Relaxed surfaces of CdY2S4 (I-4m2)

Miller indices refer to the conventional cell with roughly a = 3.9 Å, c = 21.6 Å. A slab's termination, or an adsorbate's site, needn't be the most stable one. Unless it was free, the lattice is the bulk crystal's, which may come from another functional.

A (001) slab (1 Cd, 4 S and 2 Y atoms), relaxed in r2SCAN:
7
Lattice="3.8733 0 0 0 3.8733 0 0 0 23.9576" pbc="T T F"
S 0 0 7.565
Y 1.937 1.937 8.388
S 1.937 0 10.369
Cd 0 0 11.979
S 0 1.937 13.589
Y 1.937 1.937 15.57
S 0 0 16.393

A (114) slab (5 Cd, 20 S and 10 Y atoms), relaxed in r2SCAN:
35
Lattice="5.4777 0 0 2.7388 12.0886 0 0 0 26.6824" pbc="T T F"
S 4.048 10.639 7.801
S 5.319 1.478 7.933
Y 2.576 0.933 7.98
S 4.406 6.338 8.718
Cd 5.186 8.66 8.684
S 2.7 3.36 9.043
Y 5.522 3.946 9.362
Y 2.723 11.613 10.043
S 6.956 9.177 10.364
S 2.721 0.157 10.499
Cd 2.898 7.024 10.653
S 5.479 2.066 11.422
S 1.442 5.117 11.436
Y 2.756 2.715 11.775
Y 5.503 10.314 12.525
S 4.123 7.926 12.738
S 2.76 11.002 12.832
Cd 5.48 5.883 13.341
S 2.76 0.765 13.85
S 4.123 3.841 13.944
Y 5.503 1.453 14.157
Y 2.756 9.052 14.907
S 6.92 6.65 15.247
S 5.479 9.701 15.26
Cd 2.898 4.743 16.029
S 2.721 11.609 16.183
S 1.478 2.59 16.319
Y 2.723 0.154 16.639
Y 5.522 7.821 17.321
S 2.7 8.406 17.639
Cd 5.186 3.107 17.999
S 4.406 5.428 17.964
S 5.319 10.289 18.749
Y 2.576 10.834 18.702
S 4.048 1.128 18.881

A (101) slab (4 Cd, 16 S and 8 Y atoms), relaxed in r2SCAN with the first 11 atoms held:
28
Lattice="3.8733 0 0 -1.9367 10.949 0 0 0 30.0681" pbc="T T F"
Y 0 6.373 11.965
S 1.937 8.336 12.318
Y 1.937 2.52 13.24
S 1.937 5.318 13.743
Cd 1.937 9.579 14.509
S 1.937 0.215 14.794
S 0 2.89 15.274
Y 0 5.688 15.777
S 1.937 7.651 16.13
Y 1.937 1.835 17.053
S 1.937 4.633 17.555
S 0 4.077 7.786
S 1.937 8.586 8.024
Y 0 6.787 8.259
Y 1.937 3.278 9.452
S 1.937 5.954 10.053
Cd 1.937 10.049 10.298
S 1.937 0.752 10.641
S 0 3.505 11.539
Cd 1.937 8.801 18.331
S 0 10.444 18.558
S 0 2.194 19.022
Y 0 4.903 19.847
S 1.937 7.018 20.168
Y 1.937 1.306 20.651
S 1.937 3.818 21.415
Cd 1.937 8.957 21.679
S 0 10.321 22.457

A (110) slab (4 Cd, 16 S and 8 Y atoms), relaxed in r2SCAN with the first 9 atoms held:
28
Lattice="5.4777 0 0 -2.7388 10.7763 0 0 0 26.2554" pbc="T T F"
S 4.108 1.61 11.758
S -1.369 9.166 11.758
Cd 0 0 13.128
Y 2.739 3.605 13.128
S 0 4.329 13.128
S 2.739 6.448 13.128
Y 0 7.172 13.128
S 1.369 1.61 14.497
S 1.369 9.166 14.497
Cd 0 0 8.619
S 1.411 1.81 8.909
S 1.328 8.966 8.909
Cd 2.739 0 10.347
S 2.739 4.352 10.431
S -0.001 6.424 10.431
Y -0.026 3.683 10.47
Y 2.765 7.094 10.47
S 2.741 4.41 15.812
S -0.002 6.367 15.812
Y -0.021 3.488 15.878
Y 2.76 7.289 15.878
Cd 2.739 0 16.033
S 4.068 1.655 17.39
S -1.329 9.121 17.39
Y 2.852 3.802 18.349
Y -0.113 6.975 18.349
S 0.086 4.248 18.672
S 2.653 6.528 18.672
